Relaxed structures from a DFT study of SiH4 adsorbed on fluorinated monoclinic HfO2(001), with 7.6 bridging F per nm²

They can include metastable forms and reference structures, such as a clean host or a free molecule. Learned potentials proposed many of the starting structures, and made any amorphous part.

A slab (F16H4Hf32O56Si), relaxed in r2SCAN+rVV10 with the first 28 atoms held:
109
Lattice="10.179 0 0 0 10.3684 0 0 0 27" pbc="T T F"
F 4.031 1.17 5
F 9.121 1.17 5
F 4.032 6.354 5
F 9.121 6.354 5
O 4.256 3.743 5.235
O 9.346 3.743 5.235
O 4.256 8.927 5.235
O 9.346 8.927 5.235
F 1.398 0.967 5.609
F 6.487 0.967 5.609
F 1.398 6.151 5.609
F 6.488 6.151 5.609
Hf 3.034 4.912 6.149
Hf 8.123 4.912 6.149
Hf 3.034 10.096 6.149
Hf 8.123 10.096 6.149
Hf 0.001 2.387 6.374
Hf 5.09 2.387 6.374
Hf 0.001 7.572 6.374
Hf 5.09 7.572 6.374
O 1.676 3.53 6.748
O 6.765 3.53 6.748
O 1.676 8.714 6.748
O 6.765 8.714 6.748
O 3.606 1.24 7.465
O 8.695 1.24 7.466
O 3.606 6.424 7.466
O 8.695 6.424 7.465
O 4.036 3.889 7.773
O 9.128 3.889 7.77
O 4.037 9.073 7.77
O 9.127 9.073 7.769
O 0.852 1.598 8.263
O 5.942 1.599 8.264
O 0.853 6.781 8.264
O 5.94 6.784 8.266
Hf 2.458 2.776 8.667
Hf 7.55 2.774 8.664
Hf 2.461 7.958 8.666
Hf 7.55 7.957 8.664
Hf 4.707 0.226 9.112
Hf 9.796 0.227 9.112
Hf 4.707 5.41 9.115
Hf 9.801 5.409 9.116
O 6.364 4.223 9.444
O 6.36 9.401 9.448
O 1.272 4.218 9.458
O 1.269 9.401 9.45
O 3.139 1.326 10.054
O 8.229 1.325 10.054
O 3.138 6.509 10.06
O 8.23 6.509 10.057
O 8.71 3.845 10.344
O 3.616 9.028 10.344
O 8.705 9.03 10.344
O 3.618 3.849 10.352
O 5.481 0.946 10.952
O 0.398 0.955 10.95
O 0.396 6.135 10.96
O 5.481 6.129 10.96
Hf 7.143 4.942 11.285
Hf 2.059 4.95 11.302
Hf 2.052 10.13 11.285
Hf 7.138 10.126 11.286
Hf 4.295 2.402 11.735
Hf 9.391 2.403 11.734
Hf 4.29 7.581 11.74
Hf 9.379 7.583 11.736
O 5.932 3.539 12.101
O 0.832 3.562 12.131
O 5.915 8.738 12.122
O 0.815 8.752 12.124
O 2.707 1.29 12.639
O 7.81 1.28 12.636
O 7.792 6.468 12.644
O 2.708 6.476 12.654
O 3.17 3.947 12.948
O 8.257 3.937 12.924
O 3.155 9.124 12.922
O 8.247 9.117 12.928
O 5.071 1.649 13.646
O 10.157 1.663 13.665
O 5.053 6.856 13.672
O 10.138 6.854 13.664
Hf 1.669 2.784 14.023
Hf 6.766 2.759 14
Hf 1.655 7.966 14.012
Hf 6.752 7.96 14.018
Hf 3.712 0.273 14.251
Hf 8.809 0.264 14.26
Hf 3.714 5.465 14.314
Hf 8.795 5.452 14.264
F 5.378 4.174 14.699
F 5.39 9.441 14.737
F 0.277 4.23 14.765
F 0.289 9.415 14.776
O 2.493 1.435 15.184
O 7.582 1.42 15.182
O 2.43 6.616 15.191
O 7.559 6.606 15.191
F 2.72 3.993 15.419
F 7.817 3.986 15.391
F 2.751 9.173 15.392
F 7.83 9.168 15.397
H 4.7 5.655 16.355
H 5.049 8.001 16.752
Si 4.755 6.713 17.41
H 3.456 6.737 18.108
H 5.858 6.31 18.306

A slab (F16H4Hf32O56Si), relaxed in r2SCAN+rVV10 with the first 28 atoms held:
109
Lattice="10.179 0 0 0 10.3684 0 0 0 27" pbc="T T F"
F 4.031 1.17 5
F 9.121 1.17 5
F 4.032 6.354 5
F 9.121 6.354 5
O 4.256 3.743 5.235
O 9.346 3.743 5.235
O 4.256 8.927 5.235
O 9.346 8.927 5.235
F 1.398 0.967 5.609
F 6.487 0.967 5.609
F 1.398 6.151 5.609
F 6.488 6.151 5.609
Hf 3.034 4.912 6.149
Hf 8.123 4.912 6.149
Hf 3.034 10.096 6.149
Hf 8.123 10.096 6.149
Hf 0.001 2.387 6.374
Hf 5.09 2.387 6.374
Hf 0.001 7.572 6.374
Hf 5.09 7.572 6.374
O 1.676 3.53 6.748
O 6.765 3.53 6.748
O 1.676 8.714 6.748
O 6.765 8.714 6.748
O 3.606 1.24 7.465
O 8.695 1.24 7.466
O 3.606 6.424 7.466
O 8.695 6.424 7.465
O 4.036 3.889 7.773
O 9.128 3.889 7.77
O 4.037 9.073 7.77
O 9.127 9.073 7.77
O 0.852 1.598 8.263
O 5.942 1.599 8.264
O 0.853 6.781 8.265
O 5.94 6.784 8.266
Hf 2.458 2.776 8.667
Hf 7.55 2.774 8.664
Hf 2.461 7.958 8.666
Hf 7.55 7.957 8.664
Hf 4.707 0.226 9.112
Hf 9.796 0.227 9.112
Hf 4.707 5.41 9.115
Hf 9.801 5.409 9.116
O 6.364 4.223 9.444
O 6.36 9.402 9.448
O 1.272 4.218 9.458
O 1.269 9.401 9.451
O 3.139 1.326 10.054
O 8.229 1.325 10.054
O 3.138 6.509 10.06
O 8.23 6.509 10.057
O 8.71 3.845 10.344
O 3.616 9.028 10.344
O 8.705 9.03 10.345
O 3.618 3.849 10.352
O 5.481 0.945 10.952
O 0.398 0.955 10.95
O 0.396 6.135 10.96
O 5.481 6.129 10.96
Hf 7.142 4.942 11.285
Hf 2.059 4.95 11.302
Hf 2.052 10.13 11.285
Hf 7.138 10.126 11.286
Hf 4.295 2.402 11.735
Hf 9.391 2.403 11.734
Hf 4.29 7.581 11.74
Hf 9.379 7.584 11.736
O 5.932 3.539 12.101
O 0.832 3.562 12.131
O 5.915 8.738 12.121
O 0.815 8.752 12.124
O 2.707 1.291 12.639
O 7.81 1.28 12.636
O 7.792 6.468 12.644
O 2.708 6.476 12.654
O 3.17 3.947 12.948
O 8.257 3.937 12.924
O 3.155 9.124 12.922
O 8.247 9.117 12.928
O 5.071 1.65 13.647
O 10.157 1.663 13.666
O 5.052 6.856 13.673
O 10.138 6.854 13.665
Hf 1.669 2.784 14.023
Hf 6.767 2.759 14
Hf 1.655 7.966 14.012
Hf 6.752 7.96 14.018
Hf 3.712 0.273 14.251
Hf 8.809 0.264 14.26
Hf 3.714 5.465 14.315
Hf 8.795 5.452 14.264
F 5.379 4.175 14.698
F 5.391 9.442 14.735
F 0.278 4.23 14.765
F 0.289 9.415 14.776
O 2.493 1.434 15.184
O 7.581 1.419 15.182
O 2.43 6.616 15.191
O 7.559 6.606 15.191
F 2.721 3.993 15.419
F 7.818 3.986 15.391
F 2.752 9.173 15.392
F 7.831 9.167 15.397
H 4.699 5.655 16.356
H 5.068 7.999 16.747
Si 4.771 6.714 17.408
H 3.478 6.747 18.117
H 5.881 6.305 18.296

A slab (F16H4Hf32O56Si), relaxed in r2SCAN+rVV10 with the first 28 atoms held:
109
Lattice="10.179 0 0 0 10.3684 0 0 0 27" pbc="T T F"
F 4.031 1.17 5
F 9.121 1.17 5
F 4.032 6.354 5
F 9.121 6.354 5
O 4.256 3.743 5.235
O 9.346 3.743 5.235
O 4.256 8.927 5.235
O 9.346 8.927 5.235
F 1.398 0.967 5.609
F 6.487 0.967 5.609
F 1.398 6.151 5.609
F 6.488 6.151 5.609
Hf 3.034 4.912 6.149
Hf 8.123 4.912 6.149
Hf 3.034 10.096 6.149
Hf 8.123 10.096 6.149
Hf 0.001 2.387 6.374
Hf 5.09 2.387 6.374
Hf 0.001 7.572 6.374
Hf 5.09 7.572 6.374
O 1.676 3.53 6.748
O 6.765 3.53 6.748
O 1.676 8.714 6.748
O 6.765 8.714 6.748
O 3.606 1.24 7.465
O 8.695 1.24 7.466
O 3.606 6.424 7.466
O 8.695 6.424 7.465
O 4.037 3.888 7.77
O 9.127 3.889 7.77
O 4.036 9.074 7.772
O 9.128 9.074 7.77
O 0.854 1.597 8.264
O 5.94 1.599 8.266
O 0.852 6.782 8.263
O 5.942 6.783 8.264
Hf 2.461 2.774 8.665
Hf 7.55 2.773 8.664
Hf 2.458 7.96 8.667
Hf 7.55 7.958 8.664
Hf 4.707 0.226 9.115
Hf 9.801 0.225 9.116
Hf 4.707 5.41 9.112
Hf 9.796 5.411 9.112
O 6.36 4.217 9.448
O 6.364 9.408 9.444
O 1.268 4.216 9.45
O 1.272 9.402 9.458
O 3.138 1.325 10.059
O 8.23 1.325 10.057
O 3.139 6.51 10.055
O 8.229 6.509 10.054
O 3.616 3.844 10.344
O 8.705 3.846 10.345
O 8.71 9.029 10.344
O 3.618 9.033 10.352
O 5.481 0.945 10.96
O 0.396 0.951 10.96
O 0.398 6.138 10.95
O 5.481 6.13 10.953
Hf 2.052 4.945 11.285
Hf 7.138 4.942 11.286
Hf 2.059 10.134 11.302
Hf 7.143 10.127 11.284
Hf 4.29 2.397 11.74
Hf 9.379 2.399 11.736
Hf 4.295 7.587 11.735
Hf 9.391 7.587 11.734
O 0.815 3.568 12.124
O 5.915 3.553 12.121
O 0.831 8.747 12.131
O 5.932 8.723 12.101
O 7.792 1.283 12.644
O 2.707 6.475 12.638
O 7.811 6.464 12.635
O 2.708 1.292 12.653
O 3.155 3.941 12.921
O 8.247 3.933 12.928
O 3.17 9.132 12.948
O 8.257 9.121 12.924
O 5.07 6.835 13.647
O 5.052 1.672 13.673
O 10.138 1.67 13.664
O 10.157 6.847 13.665
Hf 1.655 2.782 14.012
Hf 6.752 2.775 14.018
Hf 6.767 7.943 14
Hf 1.669 7.968 14.023
Hf 3.714 0.281 14.314
Hf 8.795 0.268 14.264
Hf 8.809 5.447 14.26
Hf 3.712 5.458 14.251
F 5.391 4.259 14.734
F 5.38 9.36 14.698
F 0.29 4.231 14.777
F 0.278 9.414 14.766
O 2.429 1.431 15.191
O 7.559 1.421 15.191
O 2.492 6.618 15.184
O 7.581 6.603 15.182
F 2.754 3.988 15.392
F 7.83 3.983 15.398
F 2.722 9.176 15.419
F 7.818 9.169 15.391
H 4.702 0.476 16.354
H 5.103 2.816 16.741
Si 4.793 1.534 17.404
H 3.503 1.586 18.116
H 5.9 1.112 18.288

A slab (F16H4Hf32O56Si), relaxed in r2SCAN+rVV10 with the first 28 atoms held:
109
Lattice="10.179 0 0 0 10.3684 0 0 0 27" pbc="T T F"
F 4.031 1.17 5
F 9.121 1.17 5
F 4.032 6.354 5
F 9.121 6.354 5
O 4.256 3.743 5.235
O 9.346 3.743 5.235
O 4.256 8.927 5.235
O 9.346 8.927 5.235
F 1.398 0.967 5.609
F 6.487 0.967 5.609
F 1.398 6.151 5.609
F 6.488 6.151 5.609
Hf 3.034 4.912 6.149
Hf 8.123 4.912 6.149
Hf 3.034 10.096 6.149
Hf 8.123 10.096 6.149
Hf 0.001 2.387 6.374
Hf 5.09 2.387 6.374
Hf 0.001 7.572 6.374
Hf 5.09 7.572 6.374
O 1.676 3.53 6.748
O 6.765 3.53 6.748
O 1.676 8.714 6.748
O 6.765 8.714 6.748
O 3.606 1.24 7.465
O 8.695 1.24 7.466
O 3.606 6.424 7.466
O 8.695 6.424 7.465
O 4.037 3.888 7.77
O 9.127 3.889 7.77
O 4.036 9.074 7.772
O 9.128 9.074 7.77
O 0.854 1.597 8.264
O 5.94 1.599 8.266
O 0.852 6.782 8.263
O 5.942 6.783 8.264
Hf 2.461 2.774 8.665
Hf 7.55 2.773 8.664
Hf 2.458 7.96 8.667
Hf 7.55 7.958 8.664
Hf 4.707 0.226 9.115
Hf 9.801 0.225 9.116
Hf 4.707 5.41 9.112
Hf 9.796 5.411 9.112
O 6.359 4.217 9.448
O 6.364 9.408 9.444
O 1.268 4.216 9.45
O 1.272 9.402 9.458
O 3.138 1.325 10.059
O 8.23 1.325 10.057
O 3.139 6.51 10.055
O 8.229 6.509 10.054
O 3.616 3.844 10.344
O 8.705 3.846 10.345
O 8.71 9.029 10.344
O 3.618 9.033 10.352
O 5.481 0.945 10.96
O 0.396 0.951 10.96
O 0.398 6.139 10.95
O 5.481 6.13 10.952
Hf 2.052 4.945 11.285
Hf 7.138 4.942 11.285
Hf 2.059 10.134 11.302
Hf 7.143 10.127 11.284
Hf 4.29 2.397 11.74
Hf 9.379 2.399 11.736
Hf 4.295 7.587 11.735
Hf 9.391 7.587 11.734
O 0.815 3.568 12.124
O 5.915 3.554 12.121
O 0.832 8.747 12.131
O 5.932 8.723 12.101
O 7.792 1.284 12.644
O 2.707 6.475 12.639
O 7.811 6.465 12.635
O 2.708 1.292 12.653
O 3.155 3.94 12.922
O 8.247 3.933 12.928
O 3.17 9.131 12.948
O 8.257 9.121 12.924
O 5.071 6.834 13.647
O 5.053 1.672 13.672
O 10.138 1.67 13.664
O 10.157 6.847 13.665
Hf 1.655 2.782 14.012
Hf 6.752 2.776 14.018
Hf 6.767 7.943 14
Hf 1.669 7.968 14.023
Hf 3.714 0.281 14.314
Hf 8.795 0.268 14.264
Hf 8.809 5.448 14.259
Hf 3.712 5.458 14.251
F 5.39 4.258 14.736
F 5.379 9.358 14.698
F 0.289 4.231 14.776
F 0.277 9.414 14.765
O 2.43 1.432 15.191
O 7.559 1.422 15.191
O 2.493 6.619 15.184
O 7.582 6.604 15.182
F 2.753 3.988 15.392
F 7.83 3.983 15.397
F 2.721 9.177 15.419
F 7.818 9.17 15.391
H 4.699 0.469 16.356
H 5.075 2.813 16.747
Si 4.772 1.528 17.408
H 3.477 1.567 18.113
H 5.877 1.115 18.299
